Relaxed structures: P63/mmc Al5C3N(0001) on I41/amd ZrSiO4(100)

4 cells of Al5C3N(0001) on 1 of ZrSiO4(100), with [1-100] along [001]; the film is strained by +4.1% and −0.6% in the plane and −0.6% along its normal. The learned potential PET-MAD placed the film on the substrate, for up to three pairs of terminations. DFT then relaxed up to 6 Å on each side of the interface, with the rest of the substrate held and the rest of the film rigid, and the same atoms of each slab alone.

The strained slab of P63/mmc Al5C3N(0001) alone (40 Al, 24 C and 8 N atoms), relaxed in r2SCAN+rVV10:
72
Lattice="5.9897 0 0 0 6.6055 0 0 0 32" pbc="T T F"
Al 2.011 0 6.666
Al 5.006 1.652 6.666
Al 2.012 3.303 6.666
Al 5.006 4.954 6.666
C 0.045 0.001 6.872
C 3.04 1.652 6.871
C 0.046 3.303 6.872
C 3.041 4.955 6.872
Al 0.021 0.001 8.809
Al 3.016 1.653 8.809
Al 0.021 3.304 8.809
Al 3.016 4.955 8.809
C 2.056 0.002 9.806
C 5.051 1.653 9.807
C 2.057 3.304 9.806
C 5.051 4.956 9.806
Al 4.094 0.002 10.796
Al 1.099 1.653 10.796
Al 4.094 3.305 10.796
Al 1.099 4.956 10.796
C 4.075 0.003 12.711
C 1.08 1.654 12.711
C 4.075 3.306 12.711
C 1.08 4.957 12.711
Al 2.113 0.003 12.991
Al 5.108 1.654 12.991
Al 2.113 3.306 12.991
Al 5.108 4.957 12.991
N 2.114 0.003 14.962
Al 4.079 0.004 14.963
Al 1.085 1.655 14.963
N 5.109 1.655 14.962
N 2.114 3.306 14.962
Al 4.079 3.306 14.963
Al 1.085 4.958 14.963
N 5.109 4.957 14.962
Al 2.113 0.003 16.933
Al 5.108 1.654 16.933
Al 2.113 3.306 16.933
Al 5.108 4.957 16.933
C 4.075 0.003 17.215
C 1.08 1.654 17.215
C 4.075 3.305 17.215
C 1.08 4.957 17.215
Al 4.102 0.004 19.132
Al 1.107 1.655 19.132
Al 4.102 3.306 19.132
Al 1.107 4.958 19.132
C 2.075 0.004 20.12
C 5.07 1.655 20.12
C 2.075 3.306 20.12
C 5.07 4.958 20.12
Al 0.04 0.004 21.106
Al 3.035 1.655 21.106
Al 0.04 3.307 21.106
Al 3.035 4.958 21.106
C 3.053 1.651 23.017
C 0.058 3.302 23.017
C 3.053 4.954 23.017
C 0.058 6.605 23.017
Al 2.019 0 23.327
Al 5.014 1.651 23.327
Al 2.019 3.303 23.327
Al 5.014 4.954 23.327
Al 0.045 0 25.197
Al 3.04 1.651 25.197
Al 0.045 3.302 25.197
Al 3.04 4.954 25.197
N 5.013 1.651 25.338
N 2.018 3.302 25.338
N 5.013 4.953 25.338
N 2.018 6.605 25.338

The interface (40 Al, 24 C, 8 N, 48 O, 12 Si and 12 Zr atoms), relaxed in r2SCAN+rVV10:
144
Lattice="5.9897 0 0 0 6.6055 0 0 0 53.76" pbc="T T F"
O 4.749 3.301 7.134
O 5.731 6.604 7.133
O 3.387 1.187 8.178
O 1.107 2.111 8.177
Si 5.958 3.301 8.192
O 1.106 4.492 8.176
O 3.385 5.413 8.176
Si 4.524 6.603 8.192
Zr 3.065 3.301 8.354
Zr 1.425 6.603 8.352
O 4.981 3.302 9.54
O 5.503 6.604 9.54
O 2.592 3.302 10.39
O 1.899 6.604 10.39
Zr 5.971 0 11.603
O 4.055 1.22 11.61
O 0.436 2.082 11.611
Si 1.505 3.302 11.607
Zr 4.512 3.303 11.603
O 0.436 4.522 11.611
O 4.056 5.385 11.612
Si 2.987 6.604 11.606
O 1.922 0 12.825
O 2.571 3.303 12.825
O 5.565 0 13.692
O 4.917 3.303 13.692
Zr 1.497 0 14.91
Si 4.492 0 14.91
O 3.419 1.218 14.91
O 1.073 2.085 14.91
Si 0 3.303 14.91
Zr 2.995 3.303 14.91
O 1.073 4.521 14.91
O 3.419 5.387 14.91
O 5.565 0 16.128
O 4.917 3.303 16.128
O 1.922 0 16.994
O 2.571 3.303 16.994
Zr 0 0 18.213
Si 2.995 0 18.213
O 4.068 1.218 18.213
O 0.424 2.085 18.213
Si 1.497 3.303 18.213
Zr 4.492 3.303 18.213
O 0.424 4.521 18.213
O 4.068 5.387 18.213
O 1.922 0 19.431
O 2.571 3.303 19.431
O 5.565 0 20.297
O 4.917 3.303 20.297
Zr 1.506 0 21.53
Si 4.517 0 21.545
O 3.439 1.22 21.523
O 1.074 2.085 21.505
Si 0.007 3.303 21.505
Zr 2.999 3.303 21.485
O 1.074 4.521 21.505
O 3.439 5.386 21.523
O 4.915 3.303 22.727
O 5.588 0.001 22.771
O 2.579 3.304 23.547
O 1.987 0 23.589
Si 3.042 0.001 24.822
O 0.401 2.096 24.77
Si 1.488 3.304 24.758
Zr 4.486 3.304 24.752
O 0.401 4.512 24.77
O 4.127 1.213 24.9
O 4.127 5.395 24.901
Zr 0.053 0.001 24.951
O 2.572 3.305 25.931
O 1.918 0.001 25.968
N 5.877 0.001 27.565
N 5.947 3.303 27.741
Al 2.013 0.001 27.817
Al 2.092 3.304 27.761
N 3.032 1.633 27.944
N 3.033 4.974 27.943
Al 4.933 1.637 28.037
Al 4.934 4.971 28.037
Al 0.052 3.304 29.816
Al 0.026 0.001 29.935
Al 2.968 1.655 29.852
Al 2.968 4.953 29.852
C 4.984 1.651 30.142
C 4.984 4.956 30.142
C 1.946 0.001 30.169
C 1.965 3.304 30.181
Al 1.991 0.002 32.08
Al 4.992 1.663 32.069
Al 1.983 3.304 32.079
Al 4.992 4.945 32.069
C 5.939 0.002 33.067
C 2.944 1.653 33.067
C 5.939 3.304 33.067
C 2.944 4.956 33.067
Al 3.913 0.002 34.054
Al 0.919 1.653 34.054
Al 3.913 3.304 34.054
Al 0.919 4.956 34.054
C 3.94 0.002 35.971
C 0.945 1.654 35.971
C 3.94 3.305 35.971
C 0.945 4.957 35.971
Al 5.902 0.003 36.253
Al 2.907 1.654 36.253
Al 5.902 3.305 36.253
Al 2.907 4.957 36.253
Al 3.935 0.002 38.224
N 5.901 0.002 38.225
Al 0.94 1.653 38.224
N 2.906 1.654 38.225
Al 3.935 3.305 38.224
N 5.901 3.305 38.225
Al 0.94 4.956 38.224
N 2.906 4.956 38.225
Al 5.901 0.002 40.197
Al 2.906 1.653 40.197
Al 5.901 3.305 40.197
Al 2.906 4.956 40.197
C 3.939 0.002 40.477
C 0.945 1.653 40.477
C 3.939 3.305 40.477
C 0.945 4.956 40.477
Al 0.927 1.649 42.391
Al 3.922 3.3 42.391
Al 0.927 4.952 42.391
Al 3.922 6.603 42.391
C 2.961 1.65 43.37
C 5.955 3.302 43.37
C 2.961 4.953 43.37
C 5.955 6.604 43.37
Al 4.995 1.65 44.368
Al 2.001 3.302 44.368
Al 4.995 4.953 44.368
Al 2.001 6.604 44.368
C 1.978 0 46.311
C 4.973 1.651 46.311
C 1.978 3.303 46.311
C 4.973 4.954 46.311
Al 0.015 0 46.527
Al 3.01 1.652 46.527
Al 0.015 3.303 46.527
Al 3.01 4.954 46.527

The strained slab of P63/mmc Al5C3N(0001) alone (40 Al, 24 C and 8 N atoms), relaxed in r2SCAN+rVV10:
72
Lattice="5.9897 0 0 0 6.6055 0 0 0 32" pbc="T T F"
N 0.026 0.004 6.669
N 3.021 1.656 6.669
N 0.025 3.307 6.669
N 3.019 4.958 6.669
Al 1.997 0.005 6.807
Al 4.992 1.655 6.807
Al 1.996 3.307 6.807
Al 4.991 4.958 6.807
Al 0.024 0.004 8.672
Al 3.019 1.656 8.672
Al 0.024 3.307 8.672
Al 3.019 4.959 8.672
C 1.985 0.005 8.975
C 4.98 1.656 8.975
C 1.985 3.307 8.975
C 4.98 4.959 8.975
Al 2.008 0.005 10.887
Al 5.003 1.657 10.887
Al 2.008 3.308 10.887
Al 5.003 4.96 10.887
C 5.955 0.006 11.879
C 2.961 1.657 11.879
C 5.955 3.309 11.879
C 2.961 4.96 11.879
Al 3.93 0.006 12.866
Al 0.935 1.657 12.866
Al 3.93 3.309 12.866
Al 0.935 4.96 12.866
C 3.957 0.007 14.783
C 0.962 1.658 14.783
C 3.957 3.31 14.783
C 0.962 4.961 14.783
Al 5.919 0.007 15.065
Al 2.924 1.658 15.065
Al 5.919 3.31 15.065
Al 2.924 4.961 15.065
Al 3.952 0.006 17.036
N 5.917 0.007 17.037
Al 0.957 1.658 17.036
N 2.922 1.658 17.037
Al 3.952 3.309 17.036
N 5.917 3.309 17.037
Al 0.957 4.96 17.036
N 2.922 4.961 17.037
Al 5.918 0.006 19.009
Al 2.923 1.658 19.009
Al 5.918 3.309 19.009
Al 2.923 4.961 19.009
C 3.956 0.006 19.288
C 0.961 1.658 19.288
C 3.956 3.309 19.288
C 0.961 4.96 19.288
Al 3.938 0.002 21.203
Al 0.944 1.653 21.203
Al 3.938 3.305 21.203
Al 0.944 4.956 21.203
C 5.972 0.003 22.182
C 2.977 1.655 22.182
C 5.972 3.306 22.182
C 2.977 4.957 22.182
Al 2.017 0.003 23.18
Al 5.012 1.655 23.18
Al 2.017 3.306 23.18
Al 5.012 4.957 23.18
C 1.995 0.004 25.123
C 4.99 1.656 25.123
C 1.995 3.307 25.123
C 4.99 4.958 25.123
Al 0.031 0.005 25.339
Al 3.026 1.656 25.339
Al 0.031 3.307 25.339
Al 3.026 4.959 25.339
